Relaxed structures: AgAuS

In AgAuS, every Au atom was replaced by Cu, In or Hg. Each began in the structure of AgAuS, and the atoms and the lattice relaxed within its symmetry.

AgAuS (Ima2), relaxed in r2SCAN+D3(BJ) (VASP):
{"group": "Ima2", "cell": {"a": 8.095, "b": 8.014, "c": 8.218}, "sites": [["Ag", "4a", 0, 0, 0.0052], ["Ag", "4b", 0.25, 0.0208, 0.2515], ["Au", "4a", 0, 0, 0.4925], ["Au", "4b", 0.25, 0.0001, 0.7535], ["S", "4b", 0.25, 0.1658, 0.9883], ["S", "4b", 0.25, 0.6546, 0.009]]}

AgAuS (Ima2), relaxed in rev-vdW-DF2 (VASP):
{"group": "Ima2", "cell": {"a": 8.133, "b": 8.088, "c": 8.24}, "sites": [["Ag", "4a", 0, 0, 0.4956], ["Ag", "4b", 0.25, 0.5164, 0.7493], ["Au", "4a", 0, 0, 0.007], ["Au", "4b", 0.25, 0.501, 0.2467], ["S", "4b", 0.25, 0.156, 0.9913], ["S", "4b", 0.25, 0.6663, 0.0101]]}

AgAuS (Ima2), relaxed in vdW-DF-cx (SIESTA):
{"group": "Ima2", "cell": {"a": 8.151, "b": 7.696, "c": 8.239}, "sites": [["Ag", "4a", 0, 0, 0.4956], ["Ag", "4b", 0.25, 0.5179, 0.7487], ["Au", "4a", 0, 0, 0.0055], ["Au", "4b", 0.25, 0.0016, 0.7469], ["S", "4b", 0.25, 0.1715, 0.9924], ["S", "4b", 0.25, 0.6786, 0.0108]]}

AgCuS (Ima2), relaxed in r2SCAN+D3(BJ) (VASP):
{"group": "Ima2", "cell": {"a": 7.605, "b": 8.033, "c": 7.341}, "sites": [["Ag", "4a", 0, 0, 0.5547], ["Ag", "4b", 0.25, 0.5633, 0.7646], ["Cu", "4a", 0, 0, 0.9691], ["Cu", "4b", 0.25, 0.1122, 0.7819], ["S", "4b", 0.25, 0.1741, 0.4868], ["S", "4b", 0.25, 0.6364, 0.443]]}

AgCuS (Ima2), relaxed in rev-vdW-DF2 (VASP):
{"group": "Ima2", "cell": {"a": 7.674, "b": 8.094, "c": 7.411}, "sites": [["Ag", "4a", 0, 0, 0.5513], ["Ag", "4b", 0.25, 0.0596, 0.2633], ["Cu", "4a", 0, 0, 0.9725], ["Cu", "4b", 0.25, 0.609, 0.2808], ["S", "4b", 0.25, 0.1367, 0.945], ["S", "4b", 0.25, 0.674, 0.987]]}

AgCuS (Ima2), relaxed in vdW-DF-cx (SIESTA):
{"group": "Ima2", "cell": {"a": 7.61, "b": 8.032, "c": 7.412}, "sites": [["Ag", "4a", 0, 0, 0.9459], ["Ag", "4b", 0.25, 0.5539, 0.7405], ["Cu", "4a", 0, 0, 0.5253], ["Cu", "4b", 0.25, 0.107, 0.7184], ["S", "4b", 0.25, 0.1793, 0.0123], ["S", "4b", 0.25, 0.6446, 0.0575]]}

AgInS (Ima2), unstable to distortion according to a learned potential, relaxed in rev-vdW-DF2 (VASP) (doubtful: it relaxed to a cell whose proportions differ from the given one's by over 8%):
{"group": "Ima2", "cell": {"a": 7.138, "b": 7.887, "c": 11.163}, "sites": [["Ag", "4a", 0, 0, 0.0107], ["Ag", "4b", 0.25, 0.5461, 0.7249], ["In", "4a", 0, 0, 0.5419], ["In", "4b", 0.25, 0.0346, 0.7888], ["S", "4b", 0.25, 0.1397, 0.391], ["S", "4b", 0.25, 0.704, 0.5427]]}

AgInS (Ima2), unstable to distortion according to a learned potential, relaxed in vdW-DF-cx (SIESTA):
{"group": "Ima2", "cell": {"a": 7.011, "b": 7.918, "c": 10.991}, "sites": [["Ag", "4a", 0, 0, 0.4911], ["Ag", "4b", 0.25, 0.5548, 0.77], ["In", "4a", 0, 0, 0.9582], ["In", "4b", 0.25, 0.0234, 0.715], ["S", "4b", 0.25, 0.1468, 0.109], ["S", "4b", 0.25, 0.7117, 0.9568]]}

AgHgS (Ima2), unstable to distortion according to a learned potential, relaxed in rev-vdW-DF2 (VASP) (doubtful: two programs disagree under rev-vdW-DF2):
{"group": "Ima2", "cell": {"a": 7.811, "b": 7.994, "c": 9.846}, "sites": [["Ag", "4a", 0, 0, 0.4887], ["Ag", "4b", 0.25, 0.5869, 0.7391], ["Hg", "4a", 0, 0, 0.0164], ["Hg", "4b", 0.25, 0.0898, 0.7568], ["S", "4b", 0.25, 0.1554, 0.3818], ["S", "4b", 0.25, 0.6531, 0.1171]]}

AgHgS (Ima2), unstable to distortion according to a learned potential, relaxed in SCAN+rVV10 (VASP):
{"group": "Ima2", "cell": {"a": 7.7, "b": 7.974, "c": 9.778}, "sites": [["Ag", "4a", 0, 0, 0.0136], ["Ag", "4b", 0.25, 0.0884, 0.2601], ["Hg", "4a", 0, 0, 0.4821], ["Hg", "4b", 0.25, 0.5906, 0.2434], ["S", "4b", 0.25, 0.1511, 0.8794], ["S", "4b", 0.25, 0.6567, 0.6214]]}

AgInS (Ima2), held on the lattice of AgAuS, relaxed in r2SCAN+D3(BJ) (VASP):
{"group": "Ima2", "cell": {"a": 8.095, "b": 8.016, "c": 8.218}, "sites": [["Ag", "4a", 0, 0, 0.9816], ["Ag", "4b", 0.25, 0.0342, 0.7505], ["In", "4a", 0, 0, 0.5084], ["In", "4b", 0.25, 0.5161, 0.7463], ["S", "4b", 0.25, 0.2371, 0.0458], ["S", "4b", 0.25, 0.692, 0.4675]]}

AgInS (Ima2), held on the lattice of AgAuS, relaxed in rev-vdW-DF2 (VASP):
{"group": "Ima2", "cell": {"a": 8.133, "b": 8.089, "c": 8.24}, "sites": [["Ag", "4a", 0, 0, 0.0111], ["Ag", "4b", 0.25, 0.5454, 0.7446], ["In", "4a", 0, 0, 0.4871], ["In", "4b", 0.25, 0.0214, 0.754], ["S", "4b", 0.25, 0.1891, 0.0479], ["S", "4b", 0.25, 0.7377, 0.4554]]}
